Relaxed structures from a DFT study of W(NtBu)2(NMe2)2 adsorbed on hydroxylated monoclinic HfO2(-111), with 2.3 terminal OH, 2.3 bridging OH and 2.3 H2O per nm²

They can include metastable forms and reference structures, such as a clean host or a free molecule. Learned potentials proposed many of the starting structures, and made any amorphous part.

The free adsorbate (C12H30N4W), relaxed in r2SCAN+rVV10:
47
C12H30N4W
W 0.379 0.097 -0.671
C -3.504 -1.091 -1.19
C -2.441 -1.221 -0.093
C -2.216 -2.699 0.246
C -2.891 -0.462 1.159
N -1.21 -0.668 -0.584
H -3.182 -1.615 -2.092
H -3.662 -0.041 -1.439
H -4.453 -1.518 -0.86
H -1.449 -2.794 1.016
H -3.139 -3.156 0.609
H -1.882 -3.244 -0.639
H -3.022 0.597 0.931
H -2.139 -0.554 1.944
H -3.837 -0.86 1.534
C 1.084 -0.344 3.056
C 1.241 0.949 2.249
C 0.186 1.972 2.682
C 2.645 1.527 2.461
N 1.073 0.661 0.851
H 0.089 -0.765 2.899
H 1.821 -1.081 2.735
H 1.22 -0.153 4.123
H 0.283 2.885 2.093
H -0.815 1.568 2.525
H 0.303 2.223 3.739
H 3.403 0.808 2.144
H 2.81 1.761 3.515
H 2.771 2.44 1.878
C 3.041 -1.288 -1.109
N 1.622 -1.237 -1.404
C 1.225 -2.295 -2.313
H 3.639 -1.15 -2.02
H 3.312 -0.51 -0.398
H 3.314 -2.263 -0.681
H 1.742 -2.202 -3.278
H 0.152 -2.262 -2.494
H 1.477 -3.281 -1.897
C -0.799 1.787 -2.891
N 0.195 1.665 -1.841
C 1.036 2.843 -1.759
H -1.428 2.675 -2.729
H -1.442 0.909 -2.913
H -0.324 1.896 -3.875
H 0.428 3.744 -1.589
H 1.597 2.996 -2.691
H 1.748 2.749 -0.94
